Relaxed surfaces of CuRu7 (P-3m1)

Miller indices refer to the conventional cell with roughly a = 2.7 Å, c = 33.9 Å. A slab's termination, or an adsorbate's site, needn't be the most stable one. Unless it was free, the lattice is the bulk crystal's, which may come from another functional.

A (0001) slab (2 Cu and 14 Ru atoms), relaxed in RPBE:
16
Lattice="2.7281 0 0 -1.3641 2.3626 0 0 0 46.7635" pbc="T T F"
Cu 0 1.575 7.253
Ru 1.364 0.788 9.403
Ru 0 1.575 11.487
Ru 1.364 0.788 13.657
Ru 0 1.575 15.833
Ru 1.364 0.788 17.984
Ru 0 1.575 20.14
Ru 1.364 0.788 22.302
Ru 0 1.575 24.461
Ru 1.364 0.788 26.624
Ru 0 1.575 28.779
Ru 1.364 0.788 30.931
Ru 0 1.575 33.106
Ru 1.364 0.788 35.277
Ru 0 1.575 37.36
Cu 1.364 0.788 39.511

A (0001) slab with C added as an adsorbate (1 C, 14 Cu and 98 Ru atoms), relaxed in RPBE with the first 56 atoms held:
113
Lattice="-1.3641 7.0878 0 -6.8203 2.3626 0 0 0 46.7635" pbc="T T F"
Cu -2.728 1.575 6.003
Cu -6.82 3.938 6.003
Cu -4.092 3.938 6.003
Cu -1.364 3.938 6.003
Cu -5.456 6.3 6.003
Cu -2.728 6.3 6.003
Cu -6.82 8.663 6.003
Ru -1.364 0.788 8.153
Ru -5.456 3.15 8.153
Ru -2.728 3.15 8.153
Ru -6.82 5.513 8.153
Ru -4.092 5.513 8.153
Ru -1.364 5.513 8.153
Ru -5.456 7.875 8.153
Ru -2.728 1.575 10.237
Ru -6.82 3.938 10.237
Ru -4.092 3.938 10.237
Ru -1.364 3.938 10.237
Ru -5.456 6.3 10.237
Ru -2.728 6.3 10.237
Ru -6.82 8.663 10.237
Ru -1.364 0.788 12.407
Ru -5.456 3.15 12.407
Ru -2.728 3.15 12.407
Ru -6.82 5.513 12.407
Ru -4.092 5.513 12.407
Ru -1.364 5.513 12.407
Ru -5.456 7.875 12.407
Ru -2.728 1.575 14.583
Ru -6.82 3.938 14.583
Ru -4.092 3.938 14.583
Ru -1.364 3.938 14.583
Ru -5.456 6.3 14.583
Ru -2.728 6.3 14.583
Ru -6.82 8.663 14.583
Ru -1.364 0.788 16.734
Ru -5.456 3.15 16.734
Ru -2.728 3.15 16.734
Ru -6.82 5.513 16.734
Ru -4.092 5.513 16.734
Ru -1.364 5.513 16.734
Ru -5.456 7.875 16.734
Ru -2.728 1.575 18.89
Ru -6.82 3.938 18.89
Ru -4.092 3.938 18.89
Ru -1.364 3.938 18.89
Ru -5.456 6.3 18.89
Ru -2.728 6.3 18.89
Ru -6.82 8.663 18.89
Ru -1.364 0.788 21.052
Ru -5.456 3.15 21.052
Ru -2.728 3.15 21.052
Ru -6.82 5.513 21.052
Ru -4.092 5.513 21.052
Ru -1.364 5.513 21.052
Ru -5.456 7.875 21.052
Ru -2.728 1.575 23.217
Ru -6.82 3.938 23.213
Ru -4.092 3.938 23.213
Ru -1.364 3.938 23.213
Ru -5.456 6.3 23.213
Ru -2.728 6.3 23.213
Ru -6.82 8.663 23.213
Ru -1.364 0.787 25.373
Ru -5.457 3.15 25.375
Ru -2.728 3.15 25.373
Ru -6.82 5.513 25.375
Ru -4.092 5.512 25.375
Ru -1.364 5.513 25.377
Ru -5.456 7.875 25.373
Ru -2.728 1.575 27.539
Ru -6.821 3.937 27.53
Ru -4.092 3.938 27.53
Ru -1.365 3.936 27.532
Ru -5.456 6.301 27.53
Ru -2.729 6.302 27.532
Ru -6.819 8.663 27.532
Ru -1.363 0.788 29.684
Ru -5.457 3.151 29.691
Ru -2.729 3.151 29.684
Ru -6.819 5.513 29.691
Ru -4.092 5.512 29.691
Ru -1.364 5.513 29.682
Ru -5.456 7.875 29.684
Ru -2.728 1.575 31.856
Ru -6.821 3.935 31.859
Ru -4.09 3.938 31.859
Ru -1.367 3.937 31.859
Ru -5.458 6.302 31.859
Ru -2.727 6.303 31.859
Ru -6.818 8.661 31.859
Ru -1.377 0.796 34.024
Ru -5.447 3.146 34.019
Ru -2.728 3.135 34.024
Ru -6.829 5.507 34.019
Ru -4.093 5.523 34.019
Ru -1.364 5.513 34.017
Ru -5.443 7.883 34.024
Ru -6.797 3.933 36.099
Ru -4.1 3.96 36.099
Ru -1.351 3.951 36.1
Ru -5.472 6.282 36.099
Ru -2.723 6.282 36.1
Ru -6.839 8.668 36.1
Ru -2.728 1.575 36.297
C -2.728 1.575 38.218
Cu -5.404 3.168 38.276
Cu -6.831 5.459 38.276
Cu -4.133 5.549 38.276
Cu -1.364 5.513 38.28
Cu -1.086 0.648 38.371
Cu -2.746 3.46 38.371
Cu -5.716 7.705 38.371

A (0001) slab with C added as an adsorbate (1 C, 14 Cu and 98 Ru atoms), relaxed in RPBE with the first 56 atoms held:
113
Lattice="-1.3641 7.0878 0 -6.8203 2.3626 0 0 0 46.7635" pbc="T T F"
Cu -2.728 1.575 6.003
Cu -6.82 3.938 6.003
Cu -4.092 3.938 6.003
Cu -1.364 3.938 6.003
Cu -5.456 6.3 6.003
Cu -2.728 6.3 6.003
Cu -6.82 8.663 6.003
Ru -1.364 0.788 8.153
Ru -5.456 3.15 8.153
Ru -2.728 3.15 8.153
Ru -6.82 5.513 8.153
Ru -4.092 5.513 8.153
Ru -1.364 5.513 8.153
Ru -5.456 7.875 8.153
Ru -2.728 1.575 10.237
Ru -6.82 3.938 10.237
Ru -4.092 3.938 10.237
Ru -1.364 3.938 10.237
Ru -5.456 6.3 10.237
Ru -2.728 6.3 10.237
Ru -6.82 8.663 10.237
Ru -1.364 0.788 12.407
Ru -5.456 3.15 12.407
Ru -2.728 3.15 12.407
Ru -6.82 5.513 12.407
Ru -4.092 5.513 12.407
Ru -1.364 5.513 12.407
Ru -5.456 7.875 12.407
Ru -2.728 1.575 14.583
Ru -6.82 3.938 14.583
Ru -4.092 3.938 14.583
Ru -1.364 3.938 14.583
Ru -5.456 6.3 14.583
Ru -2.728 6.3 14.583
Ru -6.82 8.663 14.583
Ru -1.364 0.788 16.734
Ru -5.456 3.15 16.734
Ru -2.728 3.15 16.734
Ru -6.82 5.513 16.734
Ru -4.092 5.513 16.734
Ru -1.364 5.513 16.734
Ru -5.456 7.875 16.734
Ru -2.728 1.575 18.89
Ru -6.82 3.938 18.89
Ru -4.092 3.938 18.89
Ru -1.364 3.938 18.89
Ru -5.456 6.3 18.89
Ru -2.728 6.3 18.89
Ru -6.82 8.663 18.89
Ru -1.364 0.788 21.052
Ru -5.456 3.15 21.052
Ru -2.728 3.15 21.052
Ru -6.82 5.513 21.052
Ru -4.092 5.513 21.052
Ru -1.364 5.513 21.052
Ru -5.456 7.875 21.052
Ru -2.728 1.575 23.213
Ru -6.82 3.938 23.216
Ru -4.092 3.938 23.216
Ru -1.364 3.938 23.214
Ru -5.456 6.3 23.216
Ru -2.728 6.3 23.214
Ru -6.821 8.663 23.214
Ru -1.365 0.787 25.372
Ru -2.727 3.15 25.372
Ru -5.456 3.15 25.374
Ru -6.82 5.512 25.374
Ru -4.092 5.513 25.374
Ru -1.364 5.513 25.377
Ru -5.456 7.876 25.372
Ru -2.728 1.575 27.527
Ru -6.819 3.937 27.534
Ru -4.093 3.939 27.534
Ru -1.363 3.937 27.528
Ru -5.457 6.299 27.534
Ru -2.729 6.3 27.528
Ru -6.82 8.664 27.528
Ru -1.364 0.788 29.687
Ru -5.456 3.152 29.689
Ru -2.728 3.151 29.687
Ru -6.819 5.512 29.689
Ru -4.094 5.512 29.689
Ru -1.364 5.513 29.695
Ru -5.456 7.875 29.687
Ru -2.728 1.575 31.846
Ru -6.823 3.937 31.869
Ru -4.09 3.936 31.869
Ru -1.365 3.942 31.85
Ru -5.456 6.303 31.869
Ru -2.724 6.299 31.85
Ru -6.823 8.66 31.85
Ru -1.38 0.785 34.003
Ru -5.459 3.142 34.027
Ru -2.718 3.138 34.003
Ru -6.826 5.519 34.027
Ru -4.084 5.514 34.027
Ru -1.364 5.513 34.032
Ru -5.451 7.89 34.003
Ru -2.728 1.575 36.121
Ru -1.41 3.953 36.112
Ru -2.692 6.332 36.112
Ru -6.811 8.616 36.112
Ru -6.804 3.943 36.162
Ru -4.105 3.949 36.162
Ru -5.459 6.284 36.162
C -5.456 4.725 37.559
Cu -1.389 0.792 38.308
Cu -2.719 3.126 38.308
Cu -1.364 5.513 38.313
Cu -5.44 7.895 38.308
Cu -5.452 2.947 38.375
Cu -6.999 5.611 38.375
Cu -3.918 5.618 38.375

A (0001) slab with O added as an adsorbate (14 Cu, 1 O and 98 Ru atoms), relaxed in RPBE with the first 56 atoms held:
113
Lattice="-1.3641 7.0878 0 -6.8203 2.3626 0 0 0 46.7635" pbc="T T F"
Cu -2.728 1.575 6.003
Cu -6.82 3.938 6.003
Cu -4.092 3.938 6.003
Cu -1.364 3.938 6.003
Cu -5.456 6.3 6.003
Cu -2.728 6.3 6.003
Cu -6.82 8.663 6.003
Ru -1.364 0.788 8.153
Ru -5.456 3.15 8.153
Ru -2.728 3.15 8.153
Ru -6.82 5.513 8.153
Ru -4.092 5.513 8.153
Ru -1.364 5.513 8.153
Ru -5.456 7.875 8.153
Ru -2.728 1.575 10.237
Ru -6.82 3.938 10.237
Ru -4.092 3.938 10.237
Ru -1.364 3.938 10.237
Ru -5.456 6.3 10.237
Ru -2.728 6.3 10.237
Ru -6.82 8.663 10.237
Ru -1.364 0.788 12.407
Ru -5.456 3.15 12.407
Ru -2.728 3.15 12.407
Ru -6.82 5.513 12.407
Ru -4.092 5.513 12.407
Ru -1.364 5.513 12.407
Ru -5.456 7.875 12.407
Ru -2.728 1.575 14.583
Ru -6.82 3.938 14.583
Ru -4.092 3.938 14.583
Ru -1.364 3.938 14.583
Ru -5.456 6.3 14.583
Ru -2.728 6.3 14.583
Ru -6.82 8.663 14.583
Ru -1.364 0.788 16.734
Ru -5.456 3.15 16.734
Ru -2.728 3.15 16.734
Ru -6.82 5.513 16.734
Ru -4.092 5.513 16.734
Ru -1.364 5.513 16.734
Ru -5.456 7.875 16.734
Ru -2.728 1.575 18.89
Ru -6.82 3.938 18.89
Ru -4.092 3.938 18.89
Ru -1.364 3.938 18.89
Ru -5.456 6.3 18.89
Ru -2.728 6.3 18.89
Ru -6.82 8.663 18.89
Ru -1.364 0.788 21.052
Ru -5.456 3.15 21.052
Ru -2.728 3.15 21.052
Ru -6.82 5.513 21.052
Ru -4.092 5.513 21.052
Ru -1.364 5.513 21.052
Ru -5.456 7.875 21.052
Ru -2.728 1.575 23.215
Ru -6.82 3.938 23.214
Ru -4.092 3.938 23.215
Ru -1.364 3.938 23.215
Ru -5.456 6.3 23.215
Ru -2.728 6.3 23.214
Ru -6.82 8.663 23.214
Ru -1.364 0.787 25.378
Ru -5.457 3.15 25.378
Ru -2.728 3.15 25.379
Ru -6.821 5.512 25.378
Ru -4.092 5.513 25.378
Ru -1.364 5.513 25.378
Ru -5.456 7.876 25.378
Ru -2.727 1.574 27.536
Ru -6.821 3.937 27.533
Ru -4.093 3.938 27.536
Ru -1.364 3.939 27.536
Ru -5.456 6.3 27.535
Ru -2.727 6.3 27.533
Ru -6.82 8.664 27.533
Ru -1.365 0.788 29.687
Ru -5.456 3.151 29.687
Ru -2.728 3.15 29.689
Ru -6.82 5.513 29.688
Ru -4.092 5.513 29.688
Ru -1.364 5.512 29.687
Ru -5.456 7.875 29.688
Ru -2.728 1.575 31.869
Ru -6.821 3.938 31.863
Ru -4.092 3.938 31.869
Ru -1.364 3.938 31.869
Ru -5.456 6.3 31.868
Ru -2.727 6.299 31.863
Ru -6.82 8.664 31.863
Ru -1.363 0.785 34.029
Ru -5.459 3.15 34.029
Ru -2.728 3.15 34.034
Ru -6.821 5.504 34.031
Ru -4.084 5.516 34.031
Ru -1.363 5.515 34.029
Ru -5.463 7.881 34.031
Ru -2.71 1.566 36.128
Ru -6.825 3.934 36.106
Ru -4.109 3.927 36.128
Ru -1.365 3.957 36.128
Ru -5.456 6.3 36.112
Ru -2.722 6.299 36.106
Ru -6.822 8.669 36.106
Cu -2.728 3.15 38.248
Cu -4.147 5.472 38.245
Cu -6.828 5.58 38.245
Cu -5.394 7.848 38.245
Cu -1.399 0.821 38.335
Cu -5.409 3.164 38.335
Cu -1.376 5.466 38.335
O 0 0 39.359

A (0001) slab with O added as an adsorbate (14 Cu, 1 O and 98 Ru atoms), relaxed in RPBE with the first 56 atoms held:
113
Lattice="-1.3641 7.0878 0 -6.8203 2.3626 0 0 0 46.7635" pbc="T T F"
Cu -2.728 1.575 6.003
Cu -6.82 3.938 6.003
Cu -4.092 3.938 6.003
Cu -1.364 3.938 6.003
Cu -5.456 6.3 6.003
Cu -2.728 6.3 6.003
Cu -6.82 8.663 6.003
Ru -1.364 0.788 8.153
Ru -5.456 3.15 8.153
Ru -2.728 3.15 8.153
Ru -6.82 5.513 8.153
Ru -4.092 5.513 8.153
Ru -1.364 5.513 8.153
Ru -5.456 7.875 8.153
Ru -2.728 1.575 10.237
Ru -6.82 3.938 10.237
Ru -4.092 3.938 10.237
Ru -1.364 3.938 10.237
Ru -5.456 6.3 10.237
Ru -2.728 6.3 10.237
Ru -6.82 8.663 10.237
Ru -1.364 0.788 12.407
Ru -5.456 3.15 12.407
Ru -2.728 3.15 12.407
Ru -6.82 5.513 12.407
Ru -4.092 5.513 12.407
Ru -1.364 5.513 12.407
Ru -5.456 7.875 12.407
Ru -2.728 1.575 14.583
Ru -6.82 3.938 14.583
Ru -4.092 3.938 14.583
Ru -1.364 3.938 14.583
Ru -5.456 6.3 14.583
Ru -2.728 6.3 14.583
Ru -6.82 8.663 14.583
Ru -1.364 0.788 16.734
Ru -5.456 3.15 16.734
Ru -2.728 3.15 16.734
Ru -6.82 5.513 16.734
Ru -4.092 5.513 16.734
Ru -1.364 5.513 16.734
Ru -5.456 7.875 16.734
Ru -2.728 1.575 18.89
Ru -6.82 3.938 18.89
Ru -4.092 3.938 18.89
Ru -1.364 3.938 18.89
Ru -5.456 6.3 18.89
Ru -2.728 6.3 18.89
Ru -6.82 8.663 18.89
Ru -1.364 0.788 21.052
Ru -5.456 3.15 21.052
Ru -2.728 3.15 21.052
Ru -6.82 5.513 21.052
Ru -4.092 5.513 21.052
Ru -1.364 5.513 21.052
Ru -5.456 7.875 21.052
Ru -2.728 1.575 23.214
Ru -6.82 3.938 23.214
Ru -4.092 3.937 23.214
Ru -1.364 3.938 23.214
Ru -5.456 6.3 23.214
Ru -2.728 6.3 23.214
Ru -6.82 8.663 23.214
Ru -1.364 0.787 25.378
Ru -5.456 3.15 25.378
Ru -2.728 3.15 25.377
Ru -6.821 5.513 25.378
Ru -4.092 5.513 25.377
Ru -1.364 5.513 25.377
Ru -5.456 7.875 25.376
Ru -2.727 1.575 27.534
Ru -6.82 3.938 27.535
Ru -4.093 3.937 27.533
Ru -1.363 3.938 27.533
Ru -5.457 6.3 27.534
Ru -2.728 6.301 27.533
Ru -6.82 8.664 27.534
Ru -1.365 0.787 29.686
Ru -5.455 3.15 29.686
Ru -2.729 3.151 29.687
Ru -6.82 5.514 29.686
Ru -4.091 5.513 29.687
Ru -1.364 5.512 29.687
Ru -5.456 7.875 29.686
Ru -2.728 1.575 31.867
Ru -6.82 3.938 31.863
Ru -4.091 3.938 31.865
Ru -1.365 3.938 31.865
Ru -5.456 6.3 31.867
Ru -2.728 6.299 31.865
Ru -6.82 8.663 31.867
Ru -1.367 0.788 34.032
Ru -5.455 3.147 34.032
Ru -2.728 3.149 34.033
Ru -6.818 5.515 34.032
Ru -4.093 5.514 34.033
Ru -1.363 5.514 34.033
Ru -5.456 7.875 34.021
Ru -2.714 1.565 36.119
Ru -6.82 3.938 36.1
Ru -4.106 3.932 36.116
Ru -1.352 3.928 36.116
Ru -5.472 6.294 36.119
Ru -2.726 6.316 36.116
Ru -6.818 8.68 36.119
Cu -2.791 3.173 38.242
Cu -1.352 5.447 38.242
Cu -4.041 5.556 38.242
Cu -5.456 7.875 38.246
Cu -1.398 0.79 38.359
Cu -5.441 3.119 38.359
Cu -6.801 5.541 38.359
O -6.82 3.938 39.42
